Relaxed structures from a DFT study of SiC (P63mc); 4H polytype, in shear on (11-20) along [0001]

They can include metastable forms, forms that only their symmetry keeps from distorting, and reference structures, such as a clean host or a free molecule. Many lattices were held, and may come from another functional.

The crystal (SiC), relaxed in r2SCAN with its shear strain held at 1.4% and its other strains free:
{"group": "Cc", "cell": {"a": 3.077, "b": 5.329, "c": 10.073, "beta": 90.8}, "sites": [["C", "4a", 0.0005, 0, 0.3127], ["C", "4a", 0.0007, 0.3333, 0.5621], ["Si", "4a", 0.4994, 0.5, 0.5001], ["Si", "4a", 0.4994, 0.1667, 0.2501]]}

The crystal (SiC), relaxed in r2SCAN with its shear strain held at 3.5% and its other strains free:
{"group": "Cc", "cell": {"a": 3.077, "b": 5.33, "c": 10.074, "beta": 92.01}, "sites": [["C", "4a", 0.0012, 0.0002, 0.3127], ["C", "4a", 0.0017, 0.3326, 0.5621], ["Si", "4a", 0.4986, 0.4995, 0.5001], ["Si", "4a", 0.4986, 0.167, 0.2501]]}

The crystal (SiC), relaxed in r2SCAN with its shear strain held at 7% and its other strains free:
{"group": "Cc", "cell": {"a": 3.08, "b": 5.334, "c": 10.076, "beta": 94.01}, "sites": [["C", "4a", 0.0024, 0.0007, 0.3128], ["C", "4a", 0.0033, 0.3309, 0.5621], ["Si", "4a", 0.4971, 0.4983, 0.5001], ["Si", "4a", 0.4973, 0.1681, 0.25]]}

The crystal (SiC), relaxed in r2SCAN with its shear strain held at 10.5% and its other strains free:
{"group": "Cc", "cell": {"a": 3.083, "b": 5.34, "c": 10.08, "beta": 96.01}, "sites": [["C", "4a", 0.0038, 0.0015, 0.3128], ["C", "4a", 0.0045, 0.3279, 0.5622], ["Si", "4a", 0.4955, 0.4961, 0.5001], ["Si", "4a", 0.4963, 0.1698, 0.2499]]}

The crystal (SiC), relaxed in r2SCAN with its shear strain held at 14% and its other strains free:
{"group": "Cc", "cell": {"a": 3.089, "b": 5.347, "c": 10.085, "beta": 98.02}, "sites": [["C", "4a", 0.005, 0.0027, 0.3129], ["C", "4a", 0.0059, 0.3241, 0.5623], ["Si", "4a", 0.4939, 0.4934, 0.5], ["Si", "4a", 0.4953, 0.1721, 0.2498]]}

The crystal (SiC), relaxed in r2SCAN with its shear strain held at 17.5% and its other strains free:
{"group": "Cc", "cell": {"a": 3.096, "b": 5.358, "c": 10.029, "beta": 97.68}, "sites": [["C", "4a", 0.0564, 0.2458, 0.3131], ["C", "4a", 0.3058, 0.0689, 0.0624], ["Si", "4a", 0.0047, 0.4251, 0.7496], ["Si", "4a", 0.258, 0.2602, 0.4999]]}

The crystal (SiC), relaxed in r2SCAN with its shear strain held at 21% and its other strains free:
{"group": "Cc", "cell": {"a": 3.102, "b": 5.372, "c": 9.933, "beta": 95.76}, "sites": [["C", "4a", 0.0555, 0.243, 0.3132], ["C", "4a", 0.3052, 0.0623, 0.0627], ["Si", "4a", 0.005, 0.43, 0.7496], ["Si", "4a", 0.2593, 0.2649, 0.4995]]}

The crystal (SiC), relaxed in r2SCAN with its shear strain held at 24.5% and its other strains free:
{"group": "Cc", "cell": {"a": 3.112, "b": 5.386, "c": 9.838, "beta": 93.85}, "sites": [["C", "4a", 0.0531, 0.2409, 0.3136], ["C", "4a", 0.3062, 0.0552, 0.0629], ["Si", "4a", 0.0035, 0.4342, 0.7494], ["Si", "4a", 0.2622, 0.2699, 0.4991]]}

The crystal (SiC), relaxed in r2SCAN with its shear strain held at 28% and its other strains free:
{"group": "Cc", "cell": {"a": 3.123, "b": 5.401, "c": 9.747, "beta": 91.92}, "sites": [["C", "4a", 0.0509, 0.2378, 0.3141], ["C", "4a", 0.3075, 0.0476, 0.0631], ["Si", "4a", 0.0015, 0.4396, 0.7492], ["Si", "4a", 0.2651, 0.2752, 0.4986]]}

The crystal (SiC), relaxed in r2SCAN with its shear strain held at 31.5% and its other strains free:
{"group": "Cc", "cell": {"a": 3.135, "b": 5.419, "c": 9.658, "beta": 90.02}, "sites": [["C", "4a", 0.0481, 0.2648, 0.6852], ["C", "4a", 0.3095, 0.4611, 0.9367], ["Si", "4a", 0.2687, 0.2185, 0.5021], ["Si", "4a", 0.4987, 0.445, 0.751]]}

The crystal (SiC), relaxed in r2SCAN with its shear strain held at 35% and its other strains free:
{"group": "Cc", "cell": {"a": 3.152, "b": 5.432, "c": 9.578, "beta": 91.96}, "sites": [["C", "4a", 0.0462, 0.2683, 0.6842], ["C", "4a", 0.3107, 0.4693, 0.9366], ["Si", "4a", 0.2725, 0.2125, 0.503], ["Si", "4a", 0.4957, 0.4515, 0.7513]]}

The crystal (SiC), relaxed in r2SCAN with its shear strain held at 38.5% and its other strains free:
{"group": "Cc", "cell": {"a": 3.171, "b": 5.44, "c": 9.515, "beta": 93.92}, "sites": [["C", "4a", 0.0486, 0.2685, 0.6828], ["C", "4a", 0.3085, 0.478, 0.9362], ["Si", "4a", 0.2769, 0.2045, 0.5038], ["Si", "4a", 0.491, 0.456, 0.7523]]}

The crystal (SiC), relaxed in r2SCAN with its shear strain held at 38.5% and its other strains free:
{"group": "Cc", "cell": {"a": 3.186, "b": 5.449, "c": 9.539, "beta": 93.76}, "sites": [["C", "4a", 0.0614, 0.2607, 0.6822], ["C", "4a", 0.3023, 0.4804, 0.936], ["Si", "4a", 0.2751, 0.2009, 0.5033], ["Si", "4a", 0.4863, 0.4539, 0.7534]]}

The crystal (SiC), relaxed in r2SCAN with its shear strain held at 36.47% and its other strains free:
{"group": "Cc", "cell": {"a": 3.163, "b": 5.438, "c": 9.553, "beta": 92.74}, "sites": [["C", "4a", 0.0507, 0.2664, 0.6836], ["C", "4a", 0.3079, 0.4735, 0.9363], ["Si", "4a", 0.2731, 0.2084, 0.5031], ["Si", "4a", 0.4933, 0.4526, 0.7519]]}

The crystal (SiC), relaxed in PBEsol with its shear strain held at 1.4% and its other strains free:
{"group": "Cc", "cell": {"a": 3.08, "b": 5.334, "c": 10.082, "beta": 90.8}, "sites": [["C", "4a", 0.4992, 0.1667, 0.9379], ["C", "4a", 0.4995, 0.5, 0.1873], ["Si", "4a", 0.0006, 0, 0.9998], ["Si", "4a", 0.0007, 0.3333, 0.2499]]}

The crystal (SiC), relaxed in PBEsol with its shear strain held at 3.5% and its other strains free:
{"group": "Cc", "cell": {"a": 3.08, "b": 5.336, "c": 10.082, "beta": 92.01}, "sites": [["C", "4a", 0.4981, 0.1674, 0.9379], ["C", "4a", 0.4987, 0.4998, 0.1873], ["Si", "4a", 0.0016, 0.0005, 0.9998], ["Si", "4a", 0.0017, 0.333, 0.2499]]}

The crystal (SiC), relaxed in PBEsol with its shear strain held at 7% and its other strains free:
{"group": "Cc", "cell": {"a": 3.082, "b": 5.339, "c": 10.084, "beta": 94.01}, "sites": [["C", "4a", 0.4963, 0.1691, 0.9379], ["C", "4a", 0.4973, 0.4993, 0.1873], ["Si", "4a", 0.0032, 0.3319, 0.25], ["Si", "4a", 0.0032, 0.0018, 0.9999]]}

The crystal (SiC), relaxed in PBEsol with its shear strain held at 10.5% and its other strains free:
{"group": "Cc", "cell": {"a": 3.084, "b": 5.345, "c": 10.088, "beta": 96.02}, "sites": [["C", "4a", 0.4947, 0.1723, 0.9377], ["C", "4a", 0.4957, 0.4983, 0.1872], ["Si", "4a", 0.0045, 0.3301, 0.25], ["Si", "4a", 0.0051, 0.0041, 0]]}

The crystal (SiC), relaxed in PBEsol with its shear strain held at 14% and its other strains free:
{"group": "Cc", "cell": {"a": 3.088, "b": 5.353, "c": 10.094, "beta": 98.02}, "sites": [["C", "4a", 0.4932, 0.1764, 0.9376], ["C", "4a", 0.494, 0.497, 0.1872], ["Si", "4a", 0.0057, 0.3277, 0.2501], ["Si", "4a", 0.0071, 0.0071, 0.0002]]}

The crystal (SiC), relaxed in PBEsol with its shear strain held at 17.5% and its other strains free:
{"group": "Cc", "cell": {"a": 3.093, "b": 5.364, "c": 10.036, "beta": 97.63}, "sites": [["C", "4a", 0.1951, 0.068, 0.9374], ["C", "4a", 0.4451, 0.2452, 0.687], ["Si", "4a", 0.2409, 0.2612, 0.5003], ["Si", "4a", 0.494, 0.4256, 0.2503]]}

The crystal (SiC), relaxed in PBEsol with its shear strain held at 21% and its other strains free:
{"group": "Cc", "cell": {"a": 3.097, "b": 5.378, "c": 9.936, "beta": 95.7}, "sites": [["C", "4a", 0.1958, 0.0613, 0.9373], ["C", "4a", 0.4469, 0.2422, 0.6867], ["Si", "4a", 0.2385, 0.266, 0.5006], ["Si", "4a", 0.4939, 0.4304, 0.2505]]}

The crystal (SiC), relaxed in PBEsol with its shear strain held at 24.5% and its other strains free:
{"group": "Cc", "cell": {"a": 3.102, "b": 5.392, "c": 9.841, "beta": 93.73}, "sites": [["C", "4a", 0.1947, 0.0539, 0.937], ["C", "4a", 0.4505, 0.2392, 0.6863], ["Si", "4a", 0.2346, 0.2714, 0.5011], ["Si", "4a", 0.4952, 0.4352, 0.2506]]}

The crystal (SiC), relaxed in PBEsol with its shear strain held at 28% and its other strains free:
{"group": "Cc", "cell": {"a": 3.107, "b": 5.406, "c": 9.748, "beta": 91.72}, "sites": [["C", "4a", 0.1929, 0.0459, 0.9369], ["C", "4a", 0.4551, 0.2351, 0.6857], ["Si", "4a", 0.2299, 0.2773, 0.5018], ["Si", "4a", 0.4972, 0.4413, 0.2507]]}

The crystal (SiC), relaxed in PBEsol with its shear strain held at 31.5% and its other strains free:
{"group": "Cc", "cell": {"a": 3.111, "b": 5.419, "c": 9.659, "beta": 90.35}, "sites": [["C", "4a", 0.1901, 0.463, 0.0633], ["C", "4a", 0.4614, 0.2695, 0.3152], ["Si", "4a", 0.0002, 0.4479, 0.2492], ["Si", "4a", 0.2234, 0.2161, 0.4974]]}

The crystal (SiC), relaxed in PBEsol with its shear strain held at 35% and its other strains free:
{"group": "Cc", "cell": {"a": 3.1, "b": 5.413, "c": 9.594, "beta": 92.71}, "sites": [["C", "4a", 0.1803, 0.4697, 0.0631], ["C", "4a", 0.4808, 0.2788, 0.3169], ["Si", "4a", 0.01, 0.4576, 0.2493], ["Si", "4a", 0.204, 0.2101, 0.4956]]}

The crystal (SiC), relaxed in RPBE with its shear strain held at 1.4% and its other strains free:
{"group": "Cc", "cell": {"a": 3.108, "b": 5.383, "c": 10.173, "beta": 90.8}, "sites": [["C", "4a", 0.4993, 0.1667, 0.9379], ["C", "4a", 0.4995, 0.5, 0.1873], ["Si", "4a", 0.0006, 0, 0.9998], ["Si", "4a", 0.0006, 0.3333, 0.2499]]}

The crystal (SiC), relaxed in RPBE with its shear strain held at 3.5% and its other strains free:
{"group": "Cc", "cell": {"a": 3.108, "b": 5.384, "c": 10.173, "beta": 92.01}, "sites": [["C", "4a", 0.0012, 0.0002, 0.3127], ["C", "4a", 0.0017, 0.3327, 0.5621], ["Si", "4a", 0.4985, 0.167, 0.2501], ["Si", "4a", 0.4986, 0.4995, 0.5002]]}

The crystal (SiC), relaxed in RPBE with its shear strain held at 7% and its other strains free:
{"group": "Cc", "cell": {"a": 3.11, "b": 5.387, "c": 10.175, "beta": 94.01}, "sites": [["C", "4a", 0.0024, 0.0007, 0.3127], ["C", "4a", 0.0034, 0.331, 0.5621], ["Si", "4a", 0.4971, 0.4983, 0.5001], ["Si", "4a", 0.4971, 0.168, 0.25]]}

The crystal (SiC), relaxed in RPBE with its shear strain held at 10.5% and its other strains free:
{"group": "Cc", "cell": {"a": 3.114, "b": 5.393, "c": 10.178, "beta": 96.02}, "sites": [["C", "4a", 0.4951, 0.1721, 0.9378], ["C", "4a", 0.4963, 0.4984, 0.1872], ["Si", "4a", 0.004, 0.3301, 0.2501], ["Si", "4a", 0.0045, 0.0038, 0.9999]]}

The crystal (SiC), relaxed in RPBE with its shear strain held at 14% and its other strains free:
{"group": "Cc", "cell": {"a": 3.119, "b": 5.401, "c": 10.185, "beta": 98.02}, "sites": [["C", "4a", 0.0048, 0.0027, 0.3128], ["C", "4a", 0.0064, 0.3241, 0.5624], ["Si", "4a", 0.494, 0.4935, 0.4999], ["Si", "4a", 0.4948, 0.1721, 0.2499]]}

The crystal (SiC), relaxed in RPBE with its shear strain held at 17.5% and its other strains free:
{"group": "Cc", "cell": {"a": 3.125, "b": 5.412, "c": 10.126, "beta": 97.67}, "sites": [["C", "4a", 0.1942, 0.0683, 0.9375], ["C", "4a", 0.4439, 0.2457, 0.687], ["Si", "4a", 0.2417, 0.2607, 0.5002], ["Si", "4a", 0.4951, 0.4254, 0.2503]]}

The crystal (SiC), relaxed in RPBE with its shear strain held at 21% and its other strains free:
{"group": "Cc", "cell": {"a": 3.132, "b": 5.425, "c": 10.028, "beta": 95.76}, "sites": [["C", "4a", 0.0547, 0.2433, 0.3132], ["C", "4a", 0.3053, 0.0622, 0.0627], ["Si", "4a", 0.0049, 0.4295, 0.7496], ["Si", "4a", 0.2602, 0.265, 0.4995]]}

The crystal (SiC), relaxed in RPBE with its shear strain held at 24.5% and its other strains free:
{"group": "Cc", "cell": {"a": 3.141, "b": 5.439, "c": 9.931, "beta": 93.84}, "sites": [["C", "4a", 0.0526, 0.2408, 0.3136], ["C", "4a", 0.3056, 0.0551, 0.0629], ["Si", "4a", 0.0039, 0.4342, 0.7494], ["Si", "4a", 0.2628, 0.2701, 0.4991]]}

The crystal (SiC), relaxed in RPBE with its shear strain held at 28% and its other strains free:
{"group": "Cc", "cell": {"a": 3.15, "b": 5.455, "c": 9.838, "beta": 91.89}, "sites": [["C", "4a", 0.0502, 0.2372, 0.3141], ["C", "4a", 0.3066, 0.0469, 0.0631], ["Si", "4a", 0.0023, 0.4401, 0.7492], ["Si", "4a", 0.2659, 0.276, 0.4986]]}

The crystal (SiC), relaxed in RPBE with its shear strain held at 31.5% and its other strains free:
{"group": "Cc", "cell": {"a": 3.161, "b": 5.469, "c": 9.748, "beta": 90.08}, "sites": [["C", "4a", 0.047, 0.2658, 0.6852], ["C", "4a", 0.3084, 0.4612, 0.9367], ["Si", "4a", 0.2699, 0.2181, 0.5022], ["Si", "4a", 0.4997, 0.4454, 0.7509]]}

The crystal (SiC), relaxed in RPBE with its shear strain held at 35% and its other strains free:
{"group": "Cc", "cell": {"a": 3.172, "b": 5.478, "c": 9.67, "beta": 92.11}, "sites": [["C", "4a", 0.0429, 0.2693, 0.6841], ["C", "4a", 0.3098, 0.4694, 0.9366], ["Si", "4a", 0.2758, 0.2115, 0.5031], ["Si", "4a", 0.4965, 0.4513, 0.7512]]}

The crystal (SiC), relaxed in RPBE with its shear strain held at 42% and its other strains free:
{"group": "Cc", "cell": {"a": 3.183, "b": 5.484, "c": 9.552, "beta": 96.52}, "sites": [["C", "4a", 0.0314, 0.2731, 0.6804], ["C", "4a", 0.3107, 0.4883, 0.9361], ["Si", "4a", 0.2994, 0.1936, 0.5057], ["Si", "4a", 0.4836, 0.4623, 0.7528]]}

The crystal (SiC), relaxed in RPBE with its shear strain held at 38.5% and its other strains free:
{"group": "Cc", "cell": {"a": 3.177, "b": 5.485, "c": 9.602, "beta": 94.28}, "sites": [["C", "4a", 0.0393, 0.2711, 0.6826], ["C", "4a", 0.3086, 0.4793, 0.9363], ["Si", "4a", 0.2847, 0.2023, 0.5042], ["Si", "4a", 0.4923, 0.4567, 0.7519]]}

The crystal (SiC), relaxed in RPBE with its shear strain held at 43.75% and its other strains free:
{"group": "Cc", "cell": {"a": 3.183, "b": 5.482, "c": 9.536, "beta": 97.72}, "sites": [["C", "4a", 0.0258, 0.274, 0.6787], ["C", "4a", 0.313, 0.4933, 0.9361], ["Si", "4a", 0.3102, 0.1885, 0.5068], ["Si", "4a", 0.476, 0.4658, 0.7535]]}

The crystal (SiC), relaxed in RPBE with its shear strain held at 41.13% and its other strains free:
{"group": "Cc", "cell": {"a": 3.181, "b": 5.488, "c": 9.564, "beta": 95.95}, "sites": [["C", "4a", 0.0373, 0.2712, 0.681], ["C", "4a", 0.307, 0.4869, 0.936], ["Si", "4a", 0.293, 0.1949, 0.5052], ["Si", "4a", 0.4877, 0.4602, 0.7528]]}

The crystal (SiC), relaxed in RPBE with its shear strain held at 40.25% and its other strains free:
{"group": "Cc", "cell": {"a": 3.183, "b": 5.489, "c": 9.574, "beta": 95.34}, "sites": [["C", "4a", 0.0397, 0.2706, 0.6815], ["C", "4a", 0.307, 0.4846, 0.9361], ["Si", "4a", 0.2888, 0.1974, 0.5048], ["Si", "4a", 0.4894, 0.4589, 0.7526]]}
